Relaxed structures: Pnma Ir2Si(010) on P63/mmc V2GaC(0001)

2 cells of Ir2Si(010) on 11 of V2GaC(0001), with [001] along [5-4-10]; the film is strained by +2.9% and −2.5% in the plane and +0.1% along its normal. The learned potential PET-MAD placed the film on the substrate, for up to three pairs of terminations. DFT then relaxed up to 6 Å on each side of the interface, with the rest of the substrate held and the rest of the film rigid, and the same atoms of each slab alone.

The interface (22 C, 22 Ga, 48 Ir, 24 Si and 44 V atoms), relaxed in r2SCAN+rVV10:
160
Lattice="-1.456 7.5657 0 -10.1921 -2.5219 0 0 0 35.84" pbc="T T F"
Ga -10.191 -0.835 6.52
Ga -7.279 -0.835 6.52
Ga -4.367 -0.835 6.52
Ga -8.735 1.687 6.52
Ga -5.823 1.687 6.52
Ga -2.911 1.687 6.52
Ga -10.191 4.208 6.52
Ga -7.279 4.208 6.52
Ga -4.367 4.208 6.52
Ga -1.455 4.208 6.52
Ga -2.911 6.73 6.52
V -8.736 -1.679 8.605
V -10.192 0.843 8.605
V -7.28 0.843 8.605
V -4.368 0.843 8.605
V -1.456 0.843 8.605
V -8.736 3.365 8.605
V -5.824 3.365 8.605
V -2.912 3.365 8.605
V -7.28 5.887 8.605
V -4.368 5.887 8.605
V -1.456 5.887 8.605
C -8.738 0.003 9.706
C -5.826 0.003 9.706
C -2.914 0.003 9.706
C -0.002 0.003 9.706
C -10.194 2.525 9.706
C -7.282 2.525 9.706
C -4.37 2.525 9.706
C -1.458 2.525 9.706
C -8.738 5.047 9.706
C -5.826 5.047 9.706
C -2.914 5.047 9.706
V -10.193 -0.838 10.808
V -7.281 -0.838 10.808
V -4.369 -0.838 10.808
V -8.737 1.684 10.808
V -5.825 1.684 10.808
V -2.913 1.684 10.808
V -10.193 4.206 10.808
V -7.281 4.206 10.808
V -4.369 4.206 10.808
V -1.457 4.206 10.808
V -2.913 6.728 10.808
Ga -8.741 -1.663 12.876
Ga -7.251 0.845 12.892
Ga -4.357 0.84 12.906
Ga -1.47 0.846 12.893
Ga -10.195 0.859 12.885
Ga -5.79 3.347 12.907
Ga -8.72 3.366 12.882
Ga -2.913 3.367 12.904
Ga -7.271 5.888 12.895
Ga -4.375 5.879 12.904
Ga -1.47 5.896 12.883
V -10.191 4.211 14.935
V -10.211 -0.811 14.959
V -7.29 -0.846 14.966
V -4.378 -0.848 15.003
V -8.713 1.676 14.955
V -5.796 1.655 15.027
V -2.916 1.695 15.023
V -7.239 4.179 14.969
V -4.348 4.205 15.036
V -1.473 4.233 14.975
V -2.937 6.745 14.991
C -0.017 0.039 16.014
C -10.173 2.557 16.029
C -8.748 5.02 16.038
C -8.78 0.009 16.069
C -5.841 -0.035 16.116
C -2.91 0.019 16.092
C -7.241 2.488 16.087
C -4.321 2.514 16.147
C -1.462 2.567 16.084
C -5.817 5.014 16.122
C -2.896 5.099 16.141
V -8.744 -1.681 17.139
V -8.674 3.362 17.128
V -1.386 5.978 17.145
V -7.31 0.79 17.202
V -10.216 0.937 17.164
V -1.427 0.892 17.235
V -5.777 3.31 17.235
V -7.309 5.834 17.173
V -4.413 5.923 17.236
V -4.368 0.781 17.251
V -2.866 3.436 17.265
Ir -11.593 5.04 19.238
Ir -4.946 -1.187 19.343
Ir -7.661 -1.134 19.252
Ir -2.61 0.066 19.331
Si -3.904 2.145 19.347
Si -7.053 3.887 19.301
Si -1.873 4.93 19.331
Si -9.042 0.817 19.367
Ir -6.189 1.44 19.351
Ir -1.187 2.479 19.375
Ir -9.453 3.368 19.384
Ir -4.27 4.58 19.384
Si -6.648 -0.118 21.341
Ir -8.069 1.909 21.299
Ir -10.793 1.968 21.346
Ir -5.69 3.285 21.349
Ir -7.903 4.952 21.331
Ir -9.499 -0.627 21.37
Ir -4.399 0.651 21.393
Si -1.55 1.073 21.379
Ir -2.98 3.123 21.371
Si -10.277 4.572 21.35
Si -5.135 5.798 21.362
Ir -2.784 6.171 21.353
Ir -7.706 -1.151 23.336
Ir -2.611 0.091 23.346
Si -9.076 0.886 23.32
Ir -6.275 1.379 23.343
Ir -9.34 3.356 23.334
Si -6.974 3.766 23.328
Ir -11.563 5.016 23.339
Si -1.869 4.998 23.335
Ir -6.471 6.287 23.327
Si -3.997 2.146 23.355
Ir -1.158 2.614 23.366
Ir -4.242 4.626 23.357
Ir -9.515 -0.615 25.322
Si -6.71 -0.138 25.319
Ir -4.419 0.646 25.322
Si -1.613 1.123 25.319
Ir -10.758 1.979 25.348
Ir -5.662 3.24 25.348
Si -10.27 4.53 25.321
Ir -7.864 4.923 25.315
Si -5.174 5.791 25.321
Ir -2.768 6.184 25.315
Ir -8.059 1.896 25.354
Ir -2.963 3.157 25.354
Ir -10.108 -2.49 27.314
Ir -7.701 -1.209 27.287
Ir -5.012 -1.228 27.314
Ir -2.605 0.052 27.287
Ir -6.266 1.276 27.306
Ir -1.17 2.537 27.306
Ir -9.366 3.421 27.266
Si -6.988 3.803 27.322
Ir -4.27 4.682 27.266
Si -1.892 5.064 27.322
Si -9.08 0.857 27.352
Si -3.984 2.117 27.352
Ir -10.794 1.988 29.198
Ir -5.698 3.249 29.198
Ir -7.937 4.91 29.245
Ir -2.841 6.171 29.245
Ir -9.481 -0.642 29.251
Si -6.734 -0.124 29.322
Ir -4.385 0.619 29.251
Si -1.638 1.137 29.322
Ir -8.088 1.882 29.259
Ir -2.992 3.143 29.259
Si -10.321 4.385 29.342
Si -5.225 5.646 29.342

The strained slab of Pnma Ir2Si(010) alone (48 Ir and 24 Si atoms), relaxed in r2SCAN+rVV10:
72
Lattice="-1.456 7.5657 0 -10.1921 -2.5219 0 0 0 23.04" pbc="T T F"
Si -9.065 0.85 6.525
Si -3.969 2.111 6.525
Si -6.915 3.981 6.483
Si -1.819 5.242 6.483
Ir -10.068 -2.486 6.641
Ir -4.972 -1.225 6.641
Ir -7.684 -1.12 6.596
Ir -2.588 0.141 6.596
Ir -6.299 1.394 6.61
Ir -1.203 2.655 6.61
Ir -9.256 3.408 6.611
Ir -4.16 4.669 6.611
Si -6.678 -0.124 8.506
Si -1.583 1.137 8.506
Ir -10.775 2.012 8.498
Ir -5.679 3.273 8.498
Si -10.247 4.545 8.521
Si -5.151 5.806 8.521
Ir -9.52 -0.544 8.572
Ir -4.424 0.717 8.572
Ir -8.077 1.946 8.558
Ir -2.981 3.207 8.558
Ir -7.888 4.912 8.581
Ir -2.792 6.173 8.581
Ir -7.719 -1.124 10.504
Ir -2.623 0.137 10.504
Si -9.096 0.908 10.531
Ir -6.274 1.394 10.536
Si -4 2.169 10.531
Ir -1.178 2.655 10.536
Ir -9.351 3.382 10.531
Si -6.964 3.77 10.518
Ir -4.255 4.643 10.531
Ir -11.565 5.039 10.503
Si -1.868 5.031 10.518
Ir -6.469 6.3 10.503
Ir -9.534 -0.591 12.504
Si -6.728 -0.115 12.501
Ir -4.437 0.67 12.504
Si -1.632 1.146 12.501
Ir -8.078 1.92 12.537
Ir -10.776 2.002 12.53
Ir -2.982 3.181 12.537
Ir -5.68 3.263 12.53
Si -10.289 4.554 12.503
Ir -7.883 4.946 12.498
Si -5.193 5.815 12.503
Ir -2.787 6.207 12.498
Ir -9.385 3.445 14.448
Ir -4.289 4.705 14.448
Ir -10.127 -2.466 14.496
Ir -7.72 -1.186 14.469
Ir -5.031 -1.205 14.496
Ir -2.624 0.075 14.469
Si -9.099 0.88 14.534
Ir -6.285 1.299 14.488
Si -4.003 2.141 14.534
Ir -1.189 2.56 14.488
Si -7.007 3.826 14.504
Si -1.911 5.087 14.504
Ir -9.5 -0.619 16.433
Ir -4.404 0.642 16.433
Ir -8.107 1.905 16.442
Ir -10.813 2.011 16.38
Ir -3.011 3.166 16.442
Ir -5.717 3.272 16.38
Ir -7.956 4.933 16.427
Ir -2.86 6.194 16.427
Si -6.753 -0.101 16.504
Si -1.657 1.16 16.504
Si -10.34 4.409 16.524
Si -5.244 5.67 16.524
